Relaxed crystal structures

LaNiRhGa2 (P4/nmm), relaxed in r2SCAN:
{"group": "P4/nmm", "origin": 2, "cell": {"a": 4.296, "c": 9.724}, "sites": [["La", "2c", 0.25, 0.25, 0.2457], ["Ni", "2c", 0.25, 0.25, 0.6216], ["Rh", "2a", 0.75, 0.25, 0], ["Ga", "2b", 0.75, 0.25, 0.5], ["Ga", "2c", 0.25, 0.25, 0.8696]]}

LaNiIrGa2 (P4/nmm), relaxed in r2SCAN:
{"group": "P4/nmm", "origin": 2, "cell": {"a": 4.286, "c": 9.932}, "sites": [["La", "2c", 0.25, 0.25, 0.2402], ["Ir", "2c", 0.25, 0.25, 0.6379], ["Ni", "2a", 0.75, 0.25, 0], ["Ga", "2b", 0.75, 0.25, 0.5], ["Ga", "2c", 0.25, 0.25, 0.8924]]}

ThNiIrGa2 (P4/nmm), relaxed in r2SCAN:
{"group": "P4/nmm", "origin": 2, "cell": {"a": 4.217, "c": 10.007}, "sites": [["Th", "2c", 0.25, 0.25, 0.2441], ["Ir", "2c", 0.25, 0.25, 0.644], ["Ni", "2a", 0.75, 0.25, 0], ["Ga", "2b", 0.75, 0.25, 0.5], ["Ga", "2c", 0.25, 0.25, 0.8914]]}

ThNiIrGa2 (P4/nmm), relaxed in r2SCAN:
{"group": "P4/nmm", "origin": 2, "cell": {"a": 4.237, "c": 9.756}, "sites": [["Th", "2c", 0.25, 0.25, 0.2465], ["Ni", "2c", 0.25, 0.25, 0.622], ["Ir", "2a", 0.75, 0.25, 0], ["Ga", "2b", 0.75, 0.25, 0.5], ["Ga", "2c", 0.25, 0.25, 0.8616]]}

ThNiRhGa2 (P4/nmm), relaxed in r2SCAN:
{"group": "P4/nmm", "origin": 2, "cell": {"a": 4.23, "c": 9.742}, "sites": [["Th", "2c", 0.25, 0.25, 0.2494], ["Ni", "2c", 0.25, 0.25, 0.6248], ["Rh", "2a", 0.75, 0.25, 0], ["Ga", "2b", 0.75, 0.25, 0.5], ["Ga", "2c", 0.25, 0.25, 0.8654]]}

ThCoNiGa2 (P4/nmm), relaxed in r2SCAN:
{"group": "P4/nmm", "origin": 2, "cell": {"a": 4.206, "c": 9.506}, "sites": [["Th", "2c", 0.25, 0.25, 0.2348], ["Ni", "2c", 0.25, 0.25, 0.627], ["Co", "2a", 0.75, 0.25, 0], ["Ga", "2b", 0.75, 0.25, 0.5], ["Ga", "2c", 0.25, 0.25, 0.8772]]}

ThCoNiGa2 (P4/nmm), relaxed in LDA:
{"group": "P4/nmm", "origin": 2, "cell": {"a": 4.083, "c": 9.466}, "sites": [["Th", "2c", 0.25, 0.25, 0.2385], ["Ni", "2c", 0.25, 0.25, 0.6305], ["Co", "2a", 0.75, 0.25, 0], ["Ga", "2b", 0.75, 0.25, 0.5], ["Ga", "2c", 0.25, 0.25, 0.8773]]}

ThNiRhAl2 (P4/nmm), relaxed in LDA:
{"group": "P4/nmm", "origin": 2, "cell": {"a": 4.174, "c": 9.641}, "sites": [["Th", "2c", 0.25, 0.25, 0.2446], ["Ni", "2c", 0.25, 0.25, 0.6263], ["Rh", "2a", 0.75, 0.25, 0], ["Al", "2b", 0.75, 0.25, 0.5], ["Al", "2c", 0.25, 0.25, 0.8679]]}

PaNiRhGa2 (P4/nmm), relaxed in r2SCAN:
{"group": "P4/nmm", "origin": 2, "cell": {"a": 4.133, "c": 9.704}, "sites": [["Pa", "2c", 0.25, 0.25, 0.2488], ["Ni", "2c", 0.25, 0.25, 0.626], ["Rh", "2a", 0.75, 0.25, 0], ["Ga", "2b", 0.75, 0.25, 0.5], ["Ga", "2c", 0.25, 0.25, 0.8612]]}

SrNiRhGa2 (P4/nmm), relaxed in LDA:
{"group": "P4/nmm", "origin": 2, "cell": {"a": 4.244, "c": 9.554}, "sites": [["Sr", "2c", 0.25, 0.25, 0.2426], ["Ni", "2c", 0.25, 0.25, 0.6152], ["Rh", "2a", 0.75, 0.25, 0], ["Ga", "2b", 0.75, 0.25, 0.5], ["Ga", "2c", 0.25, 0.25, 0.8689]]}

AcNiIrGa2 (P4/nmm), relaxed in LDA:
{"group": "P4/nmm", "origin": 2, "cell": {"a": 4.254, "c": 9.897}, "sites": [["Ac", "2c", 0.25, 0.25, 0.2463], ["Ni", "2c", 0.25, 0.25, 0.6211], ["Ir", "2a", 0.75, 0.25, 0], ["Ga", "2b", 0.75, 0.25, 0.5], ["Ga", "2c", 0.25, 0.25, 0.8685]]}

AcNiIrInGa (P4/nmm), relaxed in r2SCAN:
{"group": "P4/nmm", "origin": 2, "cell": {"a": 4.396, "c": 10.503}, "sites": [["Ac", "2c", 0.25, 0.25, 0.2323], ["Ni", "2c", 0.25, 0.25, 0.6456], ["Ir", "2a", 0.75, 0.25, 0], ["In", "2b", 0.75, 0.25, 0.5], ["Ga", "2c", 0.25, 0.25, 0.8799]]}

LaNiIrGaGe (P4/nmm), relaxed in LDA:
{"group": "P4/nmm", "origin": 2, "cell": {"a": 4.147, "c": 10.045}, "sites": [["La", "2c", 0.25, 0.25, 0.2428], ["Ir", "2c", 0.25, 0.25, 0.6418], ["Ni", "2a", 0.75, 0.25, 0], ["Ga", "2b", 0.75, 0.25, 0.5], ["Ge", "2c", 0.25, 0.25, 0.889]]}

SrNiIrGaGe (P4/nmm), relaxed in r2SCAN:
{"group": "P4/nmm", "origin": 2, "cell": {"a": 4.271, "c": 9.973}, "sites": [["Sr", "2c", 0.25, 0.25, 0.2429], ["Ir", "2c", 0.25, 0.25, 0.6391], ["Ni", "2a", 0.75, 0.25, 0], ["Ga", "2b", 0.75, 0.25, 0.5], ["Ge", "2c", 0.25, 0.25, 0.8906]]}
